Relaxed structures from a DFT study of Ge on P's site in InP (F-43m)

They can include metastable forms, forms that only their symmetry keeps from distorting, and reference structures, such as a clean host or a free molecule. Many lattices were held, and may come from another functional. Learned potentials proposed many of the starting structures, and made any amorphous part.

A supercell with the defect (1 Ge, 108 In and 107 P atoms, charge -1), relaxed in r2SCAN:
216
Lattice="0 0 17.7201 0 17.7203 0 -17.7203 0 0" pbc="T T T"
In -11.819 -0.001 0.001
In -5.888 -0.001 0.001
In -2.952 2.935 0.001
In -14.752 2.968 0.003
In -8.859 2.952 -0.001
In -5.905 5.906 -0.001
In -0.001 5.901 0.001
In -14.768 8.861 -0.002
In -2.952 8.866 0.002
In -11.814 11.815 -0.002
In -5.922 11.799 0.004
In 0 11.831 0
In -14.784 14.767 0
In -8.854 14.768 0.001
In -2.948 14.769 0.005
In -0.002 17.715 0.005
P -16.221 1.499 1.465
P -10.336 1.476 1.477
P -4.451 1.498 1.49
P -13.277 4.443 1.479
P -7.396 4.442 1.475
P -1.476 4.424 1.477
P -16.244 7.384 1.477
P -10.337 7.384 1.477
P -4.429 7.383 1.477
P -13.278 10.325 1.474
P -7.397 10.324 1.479
P -1.477 10.343 1.477
P -16.223 13.27 1.488
P -10.337 13.291 1.477
P -4.452 13.268 1.465
P -13.296 16.244 1.476
P -7.377 16.243 1.477
Ge -1.479 16.245 1.476
In -14.754 11.801 2.949
In -0.006 14.772 2.948
In -14.784 0.001 2.953
In -8.854 -0.001 2.952
In 0 2.936 2.953
In -11.813 2.953 2.955
In -5.921 2.967 2.95
In -14.768 5.907 2.955
In -8.865 5.912 2.955
In -2.952 5.901 2.952
In -11.809 8.855 2.955
In -5.906 8.86 2.955
In -0.002 8.866 2.952
In -8.86 11.815 2.955
In -2.954 11.831 2.953
In -11.82 14.769 2.952
In -5.889 14.767 2.953
In -2.949 17.716 2.951
P -13.29 1.476 4.429
P -7.386 1.48 4.434
P -16.245 4.43 4.428
P -10.337 4.432 4.432
P -4.433 4.433 4.434
P -13.289 7.383 4.432
P -7.385 7.384 4.432
P -1.477 7.384 4.429
P -16.241 10.335 4.433
P -10.337 10.336 4.432
P -4.429 10.337 4.429
P -13.288 13.287 4.433
P -7.383 13.291 4.429
P -10.337 16.244 4.429
P -1.489 1.499 4.452
P -1.465 13.27 4.45
P -16.223 16.232 4.45
P -4.452 16.256 4.452
In -11.814 0.002 5.906
In 0 0.001 5.889
In -14.769 2.952 5.905
In -8.861 2.954 5.908
In -2.95 2.968 5.922
In -11.815 5.906 5.908
In -5.907 5.908 5.907
In 0.002 5.907 5.905
In -14.767 8.86 5.907
In -8.86 8.861 5.908
In -2.955 8.861 5.906
In -11.813 11.814 5.907
In -5.905 11.816 5.905
In -0.004 11.801 5.92
In -14.754 14.772 5.92
In -8.86 14.766 5.906
In -2.954 14.767 5.889
In -5.921 17.717 5.922
P -16.245 1.476 7.383
P -10.338 1.479 7.385
P -4.433 1.48 7.387
P -13.291 4.43 7.383
P -7.384 4.431 7.385
P -1.474 4.443 7.396
P -16.242 7.383 7.385
P -10.337 7.383 7.384
P -4.432 7.384 7.385
P -13.29 10.336 7.384
P -7.383 10.337 7.383
P -1.479 10.325 7.396
P -16.241 13.287 7.385
P -10.336 13.289 7.385
P -4.429 13.292 7.383
P -13.278 16.246 7.396
P -7.397 16.241 7.397
P -1.477 16.244 7.377
In -14.768 0.002 8.86
In -8.865 0.003 8.866
In -2.952 -0.002 8.855
In -11.815 2.955 8.859
In -5.907 2.954 8.862
In 0.001 2.953 8.86
In -14.766 5.906 8.859
In -8.86 5.907 8.86
In -2.956 5.912 8.866
In -11.814 8.861 8.86
In -5.908 8.861 8.859
In 0.002 8.855 8.865
In -14.767 11.814 8.861
In -8.86 11.813 8.859
In -2.955 11.815 8.86
In -11.809 14.766 8.865
In -5.906 14.766 8.86
In -0.002 14.769 8.854
P -13.289 1.479 10.336
P -7.384 1.478 10.338
P -1.476 1.476 10.337
P -16.242 4.432 10.336
P -10.337 4.43 10.337
P -4.432 4.431 10.338
P -13.29 7.384 10.337
P -7.384 7.383 10.337
P -1.476 7.383 10.337
P -16.242 10.336 10.337
P -10.337 10.336 10.337
P -4.432 10.335 10.336
P -13.289 13.288 10.337
P -7.385 13.288 10.336
P -1.477 13.291 10.337
P -16.244 16.244 10.337
P -10.337 16.243 10.337
P -4.429 16.243 10.337
In -11.808 0.003 11.808
In -5.905 0.001 11.814
In -0.001 -0.001 11.819
In -14.766 2.954 11.812
In -8.859 2.954 11.814
In -2.954 2.952 11.814
In -17.718 5.912 11.808
In -11.814 5.907 11.813
In -5.907 5.906 11.815
In -14.766 8.861 11.814
In -8.86 8.86 11.813
In -2.956 8.855 11.808
In -11.815 11.813 11.814
In -5.907 11.813 11.812
In 0.001 11.815 11.813
In -14.768 14.766 11.813
In -8.865 14.765 11.808
In -2.952 14.768 11.82
P -16.24 1.48 13.288
P -10.336 1.478 13.289
P -4.428 1.474 13.291
P -13.289 4.431 13.289
P -7.382 4.429 13.291
P -1.478 4.442 13.278
P -16.242 7.384 13.289
P -10.337 7.383 13.29
P -4.431 7.382 13.289
P -13.291 10.337 13.29
P -7.384 10.336 13.289
P -1.474 10.324 13.277
P -16.245 13.292 13.29
P -10.337 13.288 13.289
P -4.434 13.286 13.288
P -13.277 16.241 13.277
P -7.396 16.245 13.278
P -1.476 16.244 13.296
In -8.859 0.001 14.768
In -2.952 -0.001 14.785
In -11.812 2.954 14.766
In -5.904 2.951 14.769
In -0.003 2.967 14.753
In -14.766 5.908 14.766
In -8.859 5.906 14.766
In -2.955 5.906 14.768
In -11.815 8.861 14.765
In -5.907 8.858 14.766
In 0.001 8.86 14.768
In -14.769 11.816 14.769
In -8.861 11.813 14.766
In -2.95 11.798 14.752
In -11.813 14.766 14.768
In -5.92 14.771 14.753
In 0 14.767 14.784
In -14.752 17.717 14.752
P -13.287 1.48 16.24
P -7.382 1.474 16.246
P -1.463 1.497 16.223
P -16.24 4.433 16.24
P -10.335 4.431 16.242
P -4.428 4.429 16.246
P -13.289 7.384 16.241
P -7.384 7.382 16.242
P -1.476 7.383 16.244
P -16.245 10.337 16.245
P -10.338 10.335 16.241
P -4.434 10.334 16.24
P -13.29 13.292 16.244
P -7.386 13.286 16.24
P -1.489 13.268 16.221
P -10.336 16.243 16.244
P -4.45 16.23 16.223
P -16.221 16.256 16.221
In -11.808 5.912 17.717
In -8.865 8.855 17.717
